Relaxed structures from a DFT study of an interstitial N2 molecule in amorphous In-Ga-Zn oxide (In:Ga:Zn = 2:1:3)

They can include metastable forms and reference structures, such as a clean host or a free molecule. Learned potentials proposed many of the starting structures, and made any amorphous part.

A periodic cell (Ga12In24N2O90Zn36), relaxed in r2SCAN:
164
Lattice="12.5641 0 0 0 12.5641 0 0 0 12.5641" pbc="T T T"
In 9.785 1.409 0.051
In 8.144 4.759 0.065
Zn 5.51 7.078 0.126
O 8.543 10.101 0.135
O 2.692 1.926 0.238
Zn 3.927 9.72 0.244
O 0.911 6.839 0.541
O 3.835 11.757 0.676
O 0.556 0.225 0.79
Ga 0.816 2.049 0.812
O 5.767 2.202 0.811
O 3.35 4.58 0.847
O 10.144 5.527 0.775
Zn 2.703 6.399 0.94
O 3.91 7.897 0.938
In 0.251 8.788 0.861
O 8.69 2.95 0.97
O 11.482 2.422 1.141
Zn 1.875 11.498 1.095
O 7.038 7.923 1.242
In 5.357 4.157 1.574
Zn 6.341 9.677 1.638
Ga 11.588 12.184 1.59
O 6.845 11.59 1.657
O 9.794 0.12 1.814
O 11.661 10.34 1.784
Zn 8.716 11.079 1.895
Zn 6.447 0.88 2.021
Ga 10.586 6.123 2.443
O 7.273 4.609 2.481
O 11.472 7.784 2.456
Zn 2.472 3.989 2.594
Zn 4.1 11.759 2.598
O 1.191 2.576 2.692
O 4.759 9.879 2.743
Ga 8.46 3.247 2.789
Zn 11.833 3.297 2.828
O 1.623 8.665 2.776
O 5.228 6.404 2.878
In 7.262 6.733 3.047
O 2.17 11.727 3.036
O 12.029 5.187 3.112
O 2.615 5.966 3.067
In 3.779 7.995 3.086
O 7.779 1.599 3.263
Ga 10.869 9.348 3.259
O 9.133 9.912 3.349
O 4.294 3.546 3.431
In 0.749 6.805 3.398
O 11.873 0.279 3.457
O 5.111 0.506 3.459
Zn 9.929 1.079 3.526
O 9.209 6.217 3.604
O 10.081 3.069 3.774
In 1.201 0.81 4.168
Zn 4.4 5.351 4.243
In 1.573 10.091 4.338
Ga 4.563 1.956 4.432
O 11.942 10.072 4.609
Zn 4.992 10.288 4.672
O 7.11 8.003 4.768
In 7.284 0.3 4.867
O 6.832 10.791 4.886
O 9.389 0.034 5.045
O 3.399 9.047 4.961
Ga 8.316 9.444 5.006
Zn 11.194 11.831 5.096
O 2.901 1.674 5.25
O 9.915 8.257 5.193
O 0.244 7.474 5.302
O 1.459 5.058 5.502
Ga 9.296 6.541 5.541
O 5.998 1.855 5.556
Zn 10.918 3.257 5.618
O 1.417 11.702 5.63
O 0.073 2.284 5.724
O 7.731 5.416 5.699
O 4.559 6.422 5.794
Zn 1.762 3.19 6.007
N 5.387 4.096 6.067
Ga 12.508 5.877 6.131
Zn 11.565 8.744 6.067
O 10.73 5.325 6.157
O 4.474 11.136 6.452
Zn 3.086 0.008 6.642
Zn 2.939 5.793 6.601
In 6.44 7.036 6.609
O 8.479 10.061 6.787
O 9.697 2.525 6.916
O 7.481 0.109 7.029
In 8.309 4.004 6.992
O 11.368 12.376 6.962
Zn 9.465 0.498 7.099
N 5.157 3.924 7.128
In 3.685 9.23 7.168
In 6.551 10.801 7.178
O 8.484 7.257 7.378
O 1.607 9.364 7.357
Zn 6.227 1.452 7.466
Zn 12.393 1.468 7.541
O 2.701 3.984 7.562
O 5.709 8.799 7.615
In 0.379 11.118 7.577
O 11.486 9.384 7.832
O 1.619 0.361 7.881
O 0.293 6.338 7.927
O 4.464 0.883 8.046
O 3.075 7.155 8.046
Ga 1.323 7.814 8.31
O 7.162 2.888 8.357
In 9.374 9.113 8.365
O 12.133 3.776 8.641
O 6.182 5.889 8.712
In 3.689 2.58 8.8
Zn 1.337 4.434 8.905
O 9.113 4.741 8.881
In 11.081 5.564 8.94
O 9.355 0.699 9.133
O 3.785 10.078 9.288
O 6.389 11.237 9.317
In 8.095 6.627 9.408
O 12.159 1.135 9.489
O 10.295 7.472 9.487
Zn 4.558 12.084 9.511
In 9.043 2.669 9.573
In 4.142 6.125 9.623
Zn 6.345 4.139 9.67
O 0.207 10.909 9.733
Zn 1.42 0.631 9.803
Zn 8.153 11.93 9.794
O 2.011 2.566 9.948
Zn 11.761 9.095 9.88
In 5.68 9.234 9.942
O 9.733 10.649 9.851
O 7.689 8.625 9.983
Zn 11.021 12.247 9.991
O 4.471 4.019 10.125
O 1.057 8.222 10.08
Zn 12.221 2.819 10.396
O 2.219 5.462 10.372
In 2.025 10.194 10.445
O 2.813 12.215 10.678
O 5.036 1.101 10.899
O 4.857 7.542 10.87
O 7.469 3.298 11.018
O 11.688 5.616 10.978
O 10.359 2.911 11.175
Zn 0.819 6.548 11.201
O 8.502 6.51 11.495
In 2.713 3.713 11.604
Zn 10.441 6.984 11.632
O 7.811 0.497 11.653
Ga 6.52 1.855 11.73
Zn 10.217 10.406 11.838
O 11.317 8.751 11.853
Zn 7.946 8.39 12.02
O 5.717 9.949 12.023
O 10.83 12.241 12.002
Ga 3.676 0.597 12.066
O 0.619 3.454 12.093
Zn 7.017 11.379 12.235
Zn 11.366 4.209 12.491
O 1.886 9.891 12.528
O 6.111 5.262 12.562

A periodic cell (Ga12In24N2O90Zn36), relaxed in HSE06:
164
Lattice="12.5641 0 0 0 12.5641 0 0 0 12.5641" pbc="T T T"
In 8.175 4.748 0.012
In 9.786 1.426 0.073
O 6.169 5.263 0.098
O 8.556 10.1 0.132
O 2.676 1.921 0.225
Zn 5.51 7.068 0.159
Zn 3.912 9.719 0.225
O 0.93 6.861 0.538
O 3.807 11.757 0.656
O 0.526 0.232 0.785
Ga 0.802 2.051 0.81
O 5.776 2.177 0.814
O 3.376 4.567 0.841
O 10.131 5.531 0.764
In 0.249 8.793 0.842
O 3.9 7.905 0.936
O 8.669 2.979 0.995
Zn 2.711 6.389 0.964
O 11.473 2.439 1.134
Zn 1.851 11.507 1.073
O 7.04 7.93 1.255
In 5.371 4.101 1.588
Zn 6.318 9.675 1.645
Ga 11.599 12.191 1.642
O 6.86 11.573 1.663
O 9.809 0.117 1.811
O 11.68 10.347 1.784
Zn 8.73 11.067 1.89
Zn 6.449 0.857 2.038
Ga 10.579 6.134 2.422
O 11.466 7.791 2.44
Zn 2.478 3.979 2.585
Zn 4.063 11.764 2.575
O 1.181 2.572 2.682
O 7.175 4.557 2.655
Ga 8.425 3.245 2.82
Zn 11.821 3.306 2.821
O 1.617 8.667 2.781
O 4.742 9.898 2.753
O 5.204 6.482 2.895
In 7.238 6.716 3.043
O 2.137 11.728 3.023
O 12.027 5.2 3.072
O 2.595 5.964 3.058
In 3.756 8.03 3.076
Ga 10.883 9.355 3.245
O 7.789 1.568 3.274
O 5.069 0.516 3.42
O 4.279 3.548 3.439
In 0.74 6.811 3.38
O 9.156 9.924 3.368
O 11.873 0.286 3.476
Zn 9.91 1.079 3.53
O 9.192 6.219 3.566
O 10.072 3.066 3.767
In 1.2 0.806 4.171
Zn 4.397 5.378 4.217
In 1.571 10.097 4.328
Ga 4.553 1.947 4.419
O 11.946 10.064 4.602
Zn 4.99 10.291 4.682
O 7.129 7.984 4.767
In 7.297 0.283 4.886
O 6.832 10.787 4.894
O 3.388 9.057 4.962
Ga 8.321 9.428 5.007
O 9.392 0.039 5.057
Zn 11.189 11.82 5.104
O 2.893 1.664 5.237
O 9.909 8.236 5.202
O 0.243 7.456 5.278
O 5.977 1.8 5.542
O 1.469 5.052 5.529
Ga 9.306 6.521 5.498
Zn 10.921 3.256 5.608
O 1.41 11.696 5.615
O 0.081 2.281 5.727
O 7.766 5.417 5.73
O 4.586 6.387 5.813
Zn 1.771 3.186 6.012
N 5.444 4.081 6.043
O 10.743 5.321 6.115
Ga 12.517 5.876 6.134
Zn 11.57 8.726 6.051
O 4.477 11.128 6.469
Zn 3.091 0.01 6.638
Zn 2.962 5.779 6.619
In 6.453 7.041 6.607
O 8.468 10.043 6.785
O 9.705 2.537 6.907
O 7.482 0.09 7.038
In 8.358 4.033 7.027
O 11.37 12.348 6.969
Zn 9.468 0.515 7.099
N 5.197 3.908 7.091
In 3.688 9.234 7.175
In 6.553 10.787 7.183
O 8.469 7.268 7.408
O 1.622 9.358 7.369
Zn 6.24 1.448 7.456
Zn 12.406 1.423 7.516
O 2.723 3.966 7.57
O 5.698 8.796 7.607
In 0.381 11.097 7.572
O 11.489 9.378 7.813
O 1.619 0.325 7.872
O 0.274 6.366 7.918
O 4.47 0.903 8.057
O 3.08 7.143 8.064
O 7.184 2.895 8.344
Ga 1.334 7.809 8.314
In 9.382 9.11 8.351
O 12.142 3.824 8.674
O 6.187 5.891 8.721
In 3.712 2.591 8.817
Zn 1.363 4.418 8.916
O 9.133 4.748 8.908
In 11.094 5.589 8.972
O 9.345 0.722 9.13
O 3.784 10.057 9.309
O 6.386 11.226 9.313
In 8.086 6.646 9.409
O 12.166 1.151 9.468
O 10.301 7.487 9.487
Zn 4.563 12.084 9.507
In 9.029 2.673 9.589
Zn 6.349 4.137 9.644
In 4.153 6.129 9.634
O 0.212 10.908 9.716
Zn 1.427 0.644 9.781
O 9.732 10.648 9.822
Zn 8.158 11.932 9.782
O 2.036 2.568 9.949
Zn 11.761 9.104 9.871
O 7.676 8.629 9.997
In 5.678 9.23 9.956
Zn 11.011 12.273 9.976
O 4.48 4.029 10.127
O 1.059 8.23 10.074
Zn 12.191 2.822 10.388
O 2.237 5.46 10.386
In 2.016 10.202 10.431
O 2.81 12.213 10.662
O 5.027 1.106 10.903
O 4.894 7.519 10.88
O 7.454 3.293 11.015
O 11.698 5.644 10.995
O 10.333 2.924 11.187
Zn 0.839 6.561 11.201
O 8.505 6.511 11.479
In 2.702 3.711 11.611
Zn 10.441 7.008 11.622
O 7.799 0.495 11.651
Ga 6.514 1.844 11.73
Zn 10.212 10.435 11.817
O 11.318 8.774 11.852
Zn 7.929 8.396 12.025
O 5.71 9.949 12.026
O 10.791 12.279 11.962
Ga 3.66 0.597 12.05
O 0.615 3.444 12.082
Zn 7.024 11.37 12.25
Zn 11.374 4.225 12.485
O 1.871 9.897 12.507

A periodic cell (Ga12In24O90Zn36), relaxed in r2SCAN:
162
Lattice="12.5641 0 0 0 12.5641 0 0 0 12.5641" pbc="T T T"
O 1.948 9.963 0.002
In 9.74 1.515 0.098
Zn 5.555 7.085 0.164
O 8.563 10.168 0.158
O 2.706 1.968 0.258
O 6.383 5.359 0.357
Zn 3.967 9.749 0.366
O 0.91 6.907 0.464
O 10.209 5.57 0.717
O 0.606 0.273 0.841
O 5.751 2.187 0.801
O 3.406 4.625 0.834
In 0.282 8.856 0.824
O 3.917 11.861 0.769
Ga 0.845 2.105 0.862
Zn 2.683 6.423 0.907
O 3.956 7.885 0.977
O 8.626 3.085 1.117
O 11.483 2.479 1.169
Zn 1.949 11.564 1.168
O 7.057 8.014 1.295
Ga 11.57 12.247 1.509
In 5.341 4.127 1.615
O 11.636 10.397 1.732
O 9.778 0.194 1.841
Zn 6.355 9.718 1.786
O 6.858 11.635 1.782
Zn 8.76 11.11 1.915
Zn 6.474 0.963 2.054
Ga 10.557 6.146 2.416
O 11.425 7.823 2.407
O 1.206 2.658 2.732
O 1.598 8.752 2.748
Zn 4.212 11.848 2.705
Zn 2.49 4.132 2.786
O 4.692 9.888 2.756
Ga 8.418 3.319 2.949
Zn 11.819 3.339 2.884
O 2.491 6.069 2.947
O 5.222 6.357 3.04
In 7.251 6.75 3.027
O 6.952 4.412 3.107
O 11.998 5.234 3.114
In 3.771 7.867 3.131
O 2.27 11.789 3.103
Ga 10.884 9.415 3.199
O 7.788 1.603 3.349
In 0.674 6.903 3.335
O 9.132 9.904 3.369
O 11.891 0.294 3.455
O 4.276 3.521 3.456
O 9.154 6.083 3.547
Zn 9.996 1.122 3.57
O 5.269 0.533 3.727
O 10.074 3.09 3.87
In 1.211 0.845 4.157
In 1.611 10.095 4.35
Zn 5.412 4.926 4.42
Ga 4.579 2.05 4.549
O 11.94 10.054 4.59
In 7.336 0.095 4.705
Zn 4.971 10.162 4.697
O 7.099 7.948 4.8
O 6.819 10.648 4.865
O 3.409 8.924 5
Ga 8.346 9.34 5.032
O 9.424 12.556 5.034
Zn 11.255 11.829 5.114
O 9.906 8.139 5.176
O 2.915 1.627 5.293
O 0.297 7.471 5.296
O 1.573 4.99 5.521
Ga 9.337 6.423 5.616
O 1.369 11.691 5.634
O 5.915 2.536 5.732
O 7.773 5.379 5.744
O 0.048 2.317 5.797
Zn 10.859 3.305 5.788
O 4.943 5.806 5.998
Zn 11.549 8.696 6.028
Zn 1.796 3.133 6.098
Ga 0.073 5.853 6.106
O 10.845 5.327 6.198
O 4.458 11.109 6.431
In 7.661 3.537 6.502
Zn 3.159 5.616 6.521
In 6.508 6.987 6.697
Zn 3.025 12.533 6.653
O 7.335 0.173 6.804
O 8.508 10.102 6.776
O 9.445 2.569 6.898
Zn 9.419 0.498 7.05
O 11.342 12.395 6.987
In 3.699 9.235 7.215
In 6.554 10.786 7.161
Zn 6.049 1.389 7.409
O 8.54 7.295 7.389
O 1.625 9.351 7.38
Zn 12.415 1.44 7.582
O 2.878 3.895 7.587
O 5.731 8.796 7.624
In 0.34 11.083 7.602
O 11.473 9.411 7.774
O 1.572 0.285 7.922
O 0.353 6.3 7.917
O 3.158 7.108 7.94
O 4.36 0.821 8.049
Ga 1.409 7.752 8.275
O 6.953 2.852 8.353
In 9.392 9.175 8.388
O 12.163 3.736 8.628
O 6.21 5.961 8.754
In 3.876 2.594 8.916
Zn 1.411 4.327 8.872
In 11.092 5.554 8.861
O 9.132 4.803 8.971
O 9.281 0.75 9.068
O 3.805 10.065 9.324
O 6.398 11.281 9.279
In 9.035 2.762 9.364
In 8.161 6.656 9.402
O 10.378 7.526 9.466
Zn 4.538 12.052 9.527
O 12.169 1.144 9.554
Zn 6.407 4.231 9.615
In 4.163 6.156 9.605
Zn 1.461 0.684 9.825
Zn 11.819 9.039 9.841
O 0.184 10.868 9.767
O 2.108 2.57 9.949
O 9.715 10.737 9.873
Zn 8.136 11.992 9.859
O 1.135 8.212 10.042
O 7.731 8.674 9.986
In 5.715 9.248 9.98
Zn 11.014 12.274 10.008
O 4.553 4.091 10.213
O 2.243 5.455 10.322
Zn 12.128 2.849 10.415
In 2.03 10.206 10.47
O 2.831 12.221 10.72
O 4.999 1.187 10.851
O 11.715 5.616 10.916
O 4.927 7.52 10.904
O 7.463 3.328 10.989
Zn 0.843 6.544 11.141
O 10.246 2.971 11.178
O 8.545 6.603 11.495
In 2.722 3.749 11.622
Zn 10.509 7.02 11.585
O 7.775 0.526 11.703
Ga 6.498 1.9 11.692
O 11.347 8.804 11.83
Zn 10.241 10.447 11.835
O 5.707 10.01 12.033
Ga 3.69 0.638 12.092
O 0.624 3.451 12.074
Zn 7.974 8.445 12.054
O 10.821 12.317 12.059
Zn 6.997 11.411 12.328
In 8.314 4.742 12.445
Zn 11.441 4.266 12.49
